Relaxed structures from a DFT study of interstitial F at the prismatic ⟨a⟩ edge dislocation in Ti (P63/mmc)

They can include metastable forms and reference structures, such as a clean host or a free molecule. Learned potentials proposed many of the starting structures, and made any amorphous part.

The defect in the dipole's cell (FTi648), relaxed in PBEsol with the first 422 atoms held:
649
Lattice="39.0903 0 0 1.3669 30.2865 0 0 0 9.1859" pbc="T T T"
Ti 23.411 1.481 0.001
Ti 20.424 1.571 0.001
Ti 17.387 1.731 0.001
Ti 5.351 1.794 0.001
Ti 8.366 1.8 0.001
Ti 11.387 1.804 0.001
Ti 14.396 1.802 0.001
Ti 24.913 3.932 0.001
Ti 27.893 3.876 0.001
Ti 21.937 4.013 0.001
Ti 0.764 4.079 0.001
Ti 18.945 4.115 0.001
Ti 3.854 4.269 0.001
Ti 6.862 4.295 0.001
Ti 9.87 4.295 0.001
Ti 12.877 4.305 0.001
Ti 15.878 4.289 0.001
Ti 26.432 6.398 0.001
Ti 29.382 6.362 0.001
Ti 32.337 6.375 0.001
Ti 35.302 6.436 0.001
Ti 23.477 6.478 0.001
Ti 38.282 6.525 0.001
Ti 2.228 6.642 0.002
Ti 20.506 6.574 0.001
Ti 17.483 6.685 0.001
Ti 5.391 6.898 0.001
Ti 8.375 6.884 0.002
Ti 11.351 6.891 0.001
Ti 14.333 6.92 0.001
Ti 27.943 8.894 0.002
Ti 30.827 8.877 0.002
Ti 33.71 8.913 0.002
Ti 25.071 8.961 0.001
Ti 36.578 9 0.001
Ti 22.211 9.059 0.001
Ti 39.423 9.109 0.001
Ti 19.377 9.171 0.001
Ti 3.113 9.296 0.001
Ti 16.602 9.344 0.001
Ti 5.839 9.607 0.001
Ti 8.523 9.632 0
Ti 11.192 9.638 0.001
Ti 13.875 9.627 0
Ti 29.385 11.42 0.002
Ti 32.224 11.43 0.001
Ti 26.554 11.479 0.002
Ti 35.054 11.508 0.001
Ti 23.729 11.575 0.001
Ti 37.869 11.627 0.001
Ti 20.923 11.703 0.001
Ti 1.561 11.802 0.001
Ti 18.141 11.864 0.001
Ti 4.327 12.024 0.001
Ti 15.372 12.058 0
Ti 7.117 12.158 0
Ti 9.85 12.176 0
Ti 12.583 12.172 0
Ti 27.993 14.013 0.002
Ti 25.189 14.102 0.001
Ti 22.401 14.231 0.001
Ti 19.621 14.385 0.001
Ti 2.85 14.49 0
Ti 16.836 14.532 0
Ti 5.649 14.619 0
Ti 14.035 14.642 0
Ti 8.451 14.713 0
Ti 11.234 14.721 0
Ti 26.632 16.627 0.002
Ti 23.858 16.759 0.001
Ti 21.082 16.904 0.001
Ti 18.288 17.035 0.001
Ti 15.478 17.134 0
Ti 7.008 17.199 0
Ti 12.66 17.216 0
Ti 9.834 17.254 0
Ti 22.557 19.407 0.001
Ti 19.756 19.527 0.001
Ti 16.933 19.626 0.001
Ti 8.393 19.742 0
Ti 14.098 19.705 0
Ti 11.25 19.751 0
Ti 24.06 21.888 0.001
Ti 21.252 21.999 0.001
Ti 18.423 22.095 0.001
Ti 9.806 22.24 0
Ti 12.693 22.23 0
Ti 15.567 22.177 0
Ti 23.085 24.453 0.001
Ti 17.145 24.63 0.001
Ti 20.098 24.551 0.001
Ti 8.299 24.703 0.001
Ti 11.252 24.716 0.001
Ti 14.201 24.69 0
Ti 21.702 26.948 0.001
Ti 15.732 27.129 0.001
Ti 18.709 27.059 0.001
Ti 9.754 27.17 0.001
Ti 12.748 27.167 0.001
Ti 23.264 29.322 0.001
Ti 20.234 29.476 0.001
Ti 8.236 29.614 0.001
Ti 11.249 29.623 0.001
Ti 14.257 29.614 0.001
Ti 17.243 29.571 0.001
Ti 21.884 0.766 2.297
Ti 18.854 0.921 2.297
Ti 6.856 1.041 2.298
Ti 9.875 1.048 2.298
Ti 12.889 1.037 2.298
Ti 15.872 0.995 2.297
Ti 26.385 3.129 2.298
Ti 23.403 3.187 2.298
Ti 20.412 3.292 2.297
Ti 2.346 3.454 2.298
Ti 5.339 3.489 2.298
Ti 8.357 3.471 2.298
Ti 11.383 3.473 2.298
Ti 14.395 3.491 2.297
Ti 17.376 3.454 2.297
Ti 24.949 5.619 2.298
Ti 27.9 5.572 2.298
Ti 30.854 5.567 2.298
Ti 33.814 5.604 2.298
Ti 22 5.694 2.297
Ti 36.776 5.669 2.298
Ti 0.678 5.772 2.298
Ti 19.022 5.796 2.297
Ti 3.771 5.925 2.298
Ti 6.843 5.861 2.298
Ti 9.865 5.852 2.298
Ti 12.887 5.869 2.298
Ti 15.95 5.94 2.297
Ti 29.377 8.042 2.298
Ti 23.627 8.146 2.298
Ti 26.494 8.072 2.298
Ti 32.266 8.056 2.298
Ti 35.148 8.111 2.298
Ti 20.787 8.239 2.297
Ti 38.002 8.199 2.298
Ti 1.756 8.311 2.298
Ti 7.156 8.42 2.299
Ti 9.861 8.409 2.297
Ti 12.566 8.43 2.298
Ti 17.958 8.35 2.297
Ti 4.507 8.522 2.297
Ti 15.214 8.545 2.297
Ti 27.948 10.547 2.298
Ti 30.805 10.533 2.298
Ti 25.107 10.613 2.298
Ti 33.66 10.571 2.298
Ti 22.278 10.708 2.297
Ti 36.501 10.655 2.298
Ti 19.467 10.822 2.297
Ti 39.325 10.765 2.298
Ti 3.027 10.933 2.298
Ti 8.491 11.031 2.296
Ti 11.216 11.036 2.297
Ti 16.682 10.976 2.297
Ti 5.783 11.106 2.297
Ti 13.925 11.126 2.296
Ti 29.373 13.038 2.298
Ti 26.55 13.103 2.298
Ti 32.21 13.051 2.298
Ti 23.738 13.198 2.298
Ti 20.94 13.322 2.297
Ti 1.539 13.408 2.297
Ti 18.159 13.468 2.297
Ti 4.312 13.583 2.297
Ti 15.382 13.616 2.296
Ti 7.101 13.678 2.296
Ti 9.845 13.676 2.296
Ti 12.59 13.691 2.296
Ti 25.184 15.696 2.298
Ti 22.398 15.835 2.297
Ti 19.62 15.993 2.297
Ti 16.836 16.133 2.297
Ti 5.642 16.208 2.297
Ti 14.029 16.231 2.296
Ti 8.444 16.283 2.297
Ti 11.225 16.29 2.296
Ti 23.875 18.347 2.297
Ti 21.103 18.517 2.297
Ti 18.306 18.656 2.297
Ti 6.988 18.82 2.297
Ti 12.653 18.835 2.297
Ti 15.484 18.76 2.297
Ti 9.82 18.866 2.297
Ti 22.653 21.05 2.297
Ti 19.839 21.173 2.297
Ti 16.987 21.277 2.297
Ti 8.358 21.395 2.297
Ti 11.242 21.402 2.297
Ti 14.12 21.357 2.297
Ti 21.61 23.662 2.297
Ti 15.668 23.847 2.297
Ti 18.626 23.76 2.297
Ti 9.772 23.919 2.297
Ti 12.721 23.905 2.297
Ti 23.175 26.125 2.297
Ti 20.179 26.227 2.297
Ti 17.201 26.312 2.297
Ti 8.265 26.399 2.297
Ti 11.247 26.414 2.297
Ti 14.226 26.38 2.297
Ti 21.695 28.668 2.297
Ti 6.75 28.849 2.297
Ti 15.731 28.833 2.297
Ti 18.706 28.764 2.297
Ti 9.744 28.885 2.297
Ti 12.745 28.879 2.297
Ti 23.411 1.481 4.594
Ti 20.424 1.571 4.594
Ti 17.387 1.73 4.594
Ti 5.351 1.794 4.594
Ti 8.366 1.8 4.594
Ti 11.387 1.803 4.594
Ti 14.396 1.802 4.594
Ti 24.913 3.932 4.594
Ti 27.893 3.875 4.594
Ti 21.937 4.013 4.594
Ti 0.764 4.079 4.594
Ti 18.945 4.115 4.594
Ti 3.854 4.269 4.594
Ti 6.862 4.295 4.594
Ti 9.87 4.295 4.594
Ti 12.877 4.305 4.594
Ti 15.878 4.289 4.594
Ti 26.432 6.398 4.594
Ti 29.382 6.362 4.594
Ti 32.337 6.375 4.594
Ti 35.302 6.436 4.594
Ti 23.477 6.478 4.594
Ti 38.282 6.525 4.594
Ti 2.228 6.642 4.595
Ti 20.506 6.574 4.594
Ti 17.483 6.685 4.594
Ti 5.39 6.898 4.594
Ti 8.375 6.884 4.595
Ti 11.351 6.89 4.594
Ti 14.332 6.92 4.594
Ti 27.943 8.894 4.594
Ti 30.827 8.877 4.595
Ti 33.71 8.913 4.595
Ti 25.071 8.961 4.594
Ti 36.578 9 4.594
Ti 22.211 9.059 4.594
Ti 39.423 9.109 4.594
Ti 19.377 9.171 4.594
Ti 3.113 9.296 4.594
Ti 16.602 9.344 4.594
Ti 5.839 9.607 4.594
Ti 8.523 9.632 4.593
Ti 11.192 9.638 4.594
Ti 13.875 9.628 4.593
Ti 29.385 11.419 4.595
Ti 32.224 11.43 4.594
Ti 26.554 11.479 4.594
Ti 35.054 11.508 4.594
Ti 23.729 11.575 4.594
Ti 37.869 11.626 4.594
Ti 20.923 11.703 4.594
Ti 1.561 11.802 4.594
Ti 18.142 11.864 4.594
Ti 4.327 12.024 4.593
Ti 15.372 12.058 4.593
Ti 7.117 12.158 4.593
Ti 9.85 12.176 4.593
Ti 12.583 12.172 4.593
Ti 27.993 14.013 4.594
Ti 25.189 14.102 4.594
Ti 22.401 14.23 4.594
Ti 19.621 14.385 4.594
Ti 2.85 14.49 4.593
Ti 16.836 14.532 4.593
Ti 5.649 14.619 4.593
Ti 14.035 14.642 4.593
Ti 8.451 14.714 4.593
Ti 11.234 14.721 4.593
Ti 26.632 16.627 4.595
Ti 23.858 16.759 4.594
Ti 21.082 16.904 4.594
Ti 18.288 17.035 4.594
Ti 15.478 17.134 4.593
Ti 7.008 17.199 4.593
Ti 12.66 17.216 4.593
Ti 9.834 17.254 4.593
Ti 22.557 19.407 4.594
Ti 19.756 19.527 4.594
Ti 16.933 19.626 4.593
Ti 8.393 19.742 4.593
Ti 14.098 19.705 4.593
Ti 11.25 19.751 4.593
Ti 24.06 21.888 4.594
Ti 21.252 21.999 4.594
Ti 18.423 22.095 4.593
Ti 9.806 22.24 4.593
Ti 12.693 22.23 4.593
Ti 15.567 22.177 4.593
Ti 23.085 24.453 4.594
Ti 17.145 24.63 4.593
Ti 20.098 24.551 4.594
Ti 8.299 24.703 4.593
Ti 11.252 24.716 4.593
Ti 14.201 24.69 4.593
Ti 21.702 26.948 4.594
Ti 15.732 27.129 4.594
Ti 18.709 27.059 4.594
Ti 9.754 27.17 4.594
Ti 12.748 27.167 4.594
Ti 23.264 29.322 4.594
Ti 20.234 29.476 4.594
Ti 8.236 29.614 4.594
Ti 11.249 29.623 4.594
Ti 14.257 29.615 4.594
Ti 17.243 29.571 4.594
Ti 21.884 0.766 6.89
Ti 18.854 0.92 6.89
Ti 6.856 1.041 6.891
Ti 9.875 1.048 6.891
Ti 12.889 1.037 6.89
Ti 15.872 0.995 6.89
Ti 26.385 3.129 6.891
Ti 23.403 3.187 6.89
Ti 20.412 3.292 6.89
Ti 2.346 3.454 6.891
Ti 5.339 3.489 6.891
Ti 8.357 3.471 6.891
Ti 11.383 3.473 6.891
Ti 14.395 3.491 6.89
Ti 17.376 3.454 6.89
Ti 24.949 5.619 6.891
Ti 27.901 5.572 6.891
Ti 30.854 5.567 6.891
Ti 33.814 5.604 6.891
Ti 22 5.694 6.89
Ti 36.776 5.669 6.891
Ti 0.678 5.773 6.891
Ti 19.022 5.796 6.89
Ti 3.771 5.925 6.891
Ti 6.843 5.861 6.89
Ti 9.865 5.852 6.891
Ti 12.887 5.869 6.891
Ti 15.95 5.94 6.89
Ti 29.377 8.042 6.891
Ti 23.627 8.146 6.891
Ti 26.494 8.072 6.891
Ti 32.266 8.056 6.891
Ti 35.148 8.111 6.891
Ti 20.787 8.239 6.89
Ti 38.002 8.199 6.891
Ti 1.756 8.311 6.891
Ti 7.156 8.42 6.893
Ti 9.861 8.409 6.89
Ti 12.566 8.43 6.89
Ti 17.958 8.35 6.89
Ti 4.507 8.522 6.89
Ti 15.214 8.545 6.89
Ti 27.948 10.547 6.891
Ti 30.805 10.533 6.891
Ti 25.107 10.613 6.891
Ti 33.66 10.571 6.891
Ti 22.278 10.708 6.89
Ti 36.501 10.655 6.891
Ti 19.467 10.822 6.89
Ti 39.325 10.765 6.891
Ti 3.027 10.933 6.891
Ti 8.491 11.031 6.889
Ti 11.216 11.037 6.89
Ti 16.682 10.977 6.89
Ti 5.783 11.106 6.89
Ti 13.925 11.126 6.889
Ti 29.373 13.038 6.891
Ti 26.55 13.103 6.891
Ti 32.21 13.051 6.891
Ti 23.738 13.198 6.891
Ti 20.94 13.322 6.89
Ti 1.539 13.408 6.89
Ti 18.159 13.468 6.89
Ti 4.312 13.583 6.89
Ti 15.382 13.616 6.889
Ti 7.101 13.678 6.889
Ti 9.845 13.676 6.89
Ti 12.59 13.691 6.889
Ti 25.184 15.696 6.891
Ti 22.398 15.835 6.89
Ti 19.62 15.993 6.89
Ti 16.835 16.133 6.89
Ti 5.642 16.209 6.89
Ti 14.029 16.231 6.89
Ti 8.444 16.283 6.89
Ti 11.226 16.29 6.89
Ti 23.875 18.347 6.89
Ti 21.103 18.517 6.89
Ti 18.306 18.656 6.89
Ti 6.988 18.82 6.89
Ti 12.653 18.835 6.89
Ti 15.484 18.76 6.89
Ti 9.82 18.866 6.89
Ti 22.653 21.05 6.89
Ti 19.839 21.173 6.89
Ti 16.987 21.277 6.89
Ti 8.358 21.395 6.89
Ti 11.242 21.402 6.89
Ti 14.12 21.357 6.89
Ti 21.61 23.662 6.89
Ti 15.668 23.847 6.89
Ti 18.626 23.76 6.89
Ti 9.772 23.919 6.89
Ti 12.721 23.905 6.89
Ti 23.175 26.124 6.89
Ti 20.179 26.227 6.89
Ti 17.201 26.312 6.89
Ti 8.265 26.399 6.89
Ti 11.247 26.414 6.89
Ti 14.226 26.38 6.89
Ti 21.695 28.668 6.89
Ti 6.75 28.849 6.89
Ti 15.731 28.832 6.89
Ti 18.706 28.764 6.89
Ti 9.744 28.885 6.89
Ti 12.745 28.879 6.89
Ti 29.381 1.391 0.004
Ti 32.387 1.393 0.002
Ti 38.384 1.558 0.004
Ti 33.861 3.903 0.008
Ti 30.789 13.967 0.002
Ti 33.587 14.028 0
Ti 36.386 14.137 0.002
Ti 39.162 14.308 0
Ti 29.412 16.563 0.002
Ti 32.144 16.565 0.003
Ti 34.927 16.647 0
Ti 37.695 16.811 0
Ti 1.384 16.982 0.003
Ti 28.068 19.137 0.004
Ti 30.77 19.221 0.004
Ti 25.327 19.258 -0.001
Ti 36.216 19.295 0.009
Ti 5.545 19.68 0.003
Ti 26.777 21.722 0.003
Ti 32.093 21.849 0.021
Ti 1.196 22.049 0.019
Ti 26.167 24.335 0
Ti 35.277 24.344 0.042
Ti 5.352 24.658 0.004
Ti 30.729 26.808 0.014
Ti 33.771 26.771 0.006
Ti 39.874 26.976 0.015
Ti 26.239 29.264 0.003
Ti 5.247 29.578 0.003
Ti 35.281 29.214 0.053
Ti 24.875 0.688 2.297
Ti 27.861 0.661 2.298
Ti 30.88 0.659 2.298
Ti 33.904 0.71 2.297
Ti 36.92 0.78 2.297
Ti 0.885 0.944 2.297
Ti 3.866 1.008 2.297
Ti 29.376 3.111 2.298
Ti 32.366 3.121 2.298
Ti 35.379 3.176 2.298
Ti 38.377 3.292 2.297
Ti 35.033 13.132 2.298
Ti 37.846 13.244 2.298
Ti 30.78 15.538 2.298
Ti 27.98 15.596 2.298
Ti 33.586 15.609 2.298
Ti 36.385 15.731 2.298
Ti 39.164 15.901 2.297
Ti 2.847 16.086 2.297
Ti 29.411 18.08 2.298
Ti 32.139 18.082 2.298
Ti 26.638 18.171 2.298
Ti 34.914 18.184 2.297
Ti 37.687 18.394 2.297
Ti 1.36 18.599 2.297
Ti 4.162 18.723 2.297
Ti 28.119 20.62 2.298
Ti 30.784 20.642 2.297
Ti 33.447 20.583 2.297
Ti 25.404 20.858 2.297
Ti 36.152 20.903 2.297
Ti 38.899 21.082 2.297
Ti 2.645 21.227 2.297
Ti 5.489 21.336 2.297
Ti 33.45 23.23 2.297
Ti 27.739 23.342 2.298
Ti 30.663 23.39 2.298
Ti 24.634 23.55 2.298
Ti 37.207 23.525 2.297
Ti 40.038 23.739 2.297
Ti 3.875 23.809 2.297
Ti 6.828 23.883 2.297
F 35.293 24.239 2.298
Ti 26.23 25.973 2.297
Ti 29.215 25.969 2.297
Ti 32.232 25.969 2.298
Ti 38.408 26.162 2.297
Ti 2.334 26.271 2.297
Ti 35.407 26.272 2.297
Ti 5.292 26.351 2.297
Ti 24.731 28.516 2.297
Ti 27.728 28.468 2.297
Ti 30.729 28.49 2.297
Ti 33.694 28.504 2.297
Ti 36.934 28.571 2.298
Ti 39.883 28.728 2.297
Ti 3.77 28.791 2.297
Ti 35.28 29.215 4.542
Ti 26.386 1.423 4.597
Ti 29.381 1.391 4.591
Ti 32.388 1.394 4.593
Ti 35.375 1.45 4.598
Ti 38.384 1.558 4.591
Ti 2.355 1.724 4.598
Ti 30.877 3.862 4.598
Ti 33.86 3.904 4.588
Ti 36.846 3.975 4.598
Ti 30.789 13.967 4.594
Ti 33.587 14.028 4.595
Ti 36.386 14.136 4.593
Ti 39.162 14.308 4.594
Ti 29.412 16.564 4.594
Ti 32.144 16.565 4.592
Ti 34.927 16.647 4.595
Ti 37.695 16.811 4.595
Ti 1.384 16.982 4.591
Ti 4.19 17.103 4.596
Ti 28.068 19.137 4.592
Ti 33.473 19.138 4.607
Ti 30.77 19.221 4.591
Ti 25.327 19.258 4.596
Ti 36.216 19.295 4.585
Ti 38.988 19.461 4.605
Ti 2.711 19.587 4.597
Ti 5.545 19.68 4.591
Ti 26.777 21.722 4.588
Ti 29.41 21.844 4.602
Ti 32.093 21.85 4.571
Ti 37.454 21.925 4.617
Ti 1.196 22.049 4.576
Ti 4.045 22.142 4.596
Ti 6.918 22.21 4.595
Ti 26.167 24.335 4.595
Ti 35.276 24.344 4.552
Ti 29.194 24.413 4.601
Ti 32.209 24.41 4.612
Ti 38.509 24.479 4.623
Ti 2.401 24.585 4.606
Ti 5.352 24.658 4.59
Ti 24.729 26.797 4.596
Ti 27.709 26.788 4.597
Ti 30.73 26.808 4.581
Ti 33.771 26.772 4.59
Ti 36.806 26.773 4.643
Ti 39.874 26.977 4.58
Ti 3.786 27.083 4.6
Ti 6.768 27.141 4.595
Ti 29.229 29.235 4.597
Ti 32.25 29.226 4.61
Ti 26.239 29.264 4.591
Ti 38.294 29.322 4.622
Ti 2.25 29.488 4.6
Ti 5.247 29.578 4.592
Ti 34.73 21.728 4.673
Ti 24.875 0.684 6.891
Ti 27.874 0.661 6.89
Ti 30.881 0.668 6.891
Ti 33.895 0.652 6.891
Ti 36.919 0.788 6.89
Ti 0.866 0.94 6.89
Ti 3.867 1.004 6.891
Ti 29.376 3.106 6.891
Ti 32.388 3.118 6.891
Ti 35.356 3.175 6.891
Ti 38.377 3.285 6.891
Ti 35.033 13.133 6.891
Ti 37.845 13.245 6.89
Ti 30.781 15.537 6.891
Ti 27.98 15.592 6.891
Ti 33.586 15.614 6.891
Ti 36.384 15.729 6.89
Ti 39.165 15.905 6.89
Ti 2.844 16.085 6.89
Ti 29.409 18.076 6.891
Ti 32.135 18.083 6.89
Ti 26.638 18.166 6.891
Ti 34.921 18.191 6.89
Ti 37.674 18.393 6.89
Ti 1.363 18.586 6.89
Ti 4.165 18.732 6.89
Ti 28.103 20.604 6.891
Ti 30.754 20.614 6.891
Ti 33.401 20.627 6.89
Ti 25.404 20.866 6.89
Ti 36.15 20.859 6.891
Ti 38.9 21.128 6.89
Ti 2.613 21.243 6.89
Ti 5.482 21.328 6.89
Ti 27.761 23.329 6.89
Ti 30.726 23.376 6.891
Ti 33.745 23.405 6.891
Ti 24.63 23.551 6.891
Ti 36.777 23.642 6.889
Ti 39.978 23.686 6.89
Ti 3.876 23.814 6.89
Ti 6.821 23.885 6.89
Ti 35.21 25.945 6.89
Ti 26.239 25.966 6.891
Ti 29.239 25.976 6.89
Ti 32.22 26.012 6.891
Ti 38.43 26.181 6.89
Ti 2.295 26.272 6.89
Ti 5.286 26.341 6.89
Ti 24.735 28.517 6.89
Ti 27.719 28.472 6.89
Ti 30.736 28.468 6.89
Ti 33.801 28.483 6.891
Ti 36.761 28.547 6.89
Ti 39.868 28.685 6.891
Ti 3.779 28.796 6.89
Ti 34.73 21.728 9.111
Ti 36.806 26.773 9.138
Ti 26.386 1.424 9.185
Ti 35.375 1.45 9.183
Ti 2.355 1.724 9.183
Ti 30.877 3.863 9.183
Ti 36.846 3.975 9.183
Ti 4.19 17.103 9.184
Ti 33.473 19.137 9.173
Ti 38.988 19.461 9.175
Ti 2.711 19.587 9.183
Ti 29.41 21.844 9.178
Ti 37.454 21.925 9.163
Ti 4.045 22.142 9.184
Ti 6.918 22.21 9.185
Ti 29.193 24.413 9.179
Ti 32.207 24.41 9.17
Ti 38.508 24.479 9.156
Ti 2.401 24.586 9.174
Ti 24.729 26.798 9.184
Ti 27.709 26.788 9.183
Ti 3.786 27.083 9.18
Ti 6.768 27.141 9.185
Ti 29.229 29.235 9.184
Ti 32.25 29.226 9.171
Ti 38.294 29.322 9.159
Ti 2.25 29.488 9.181
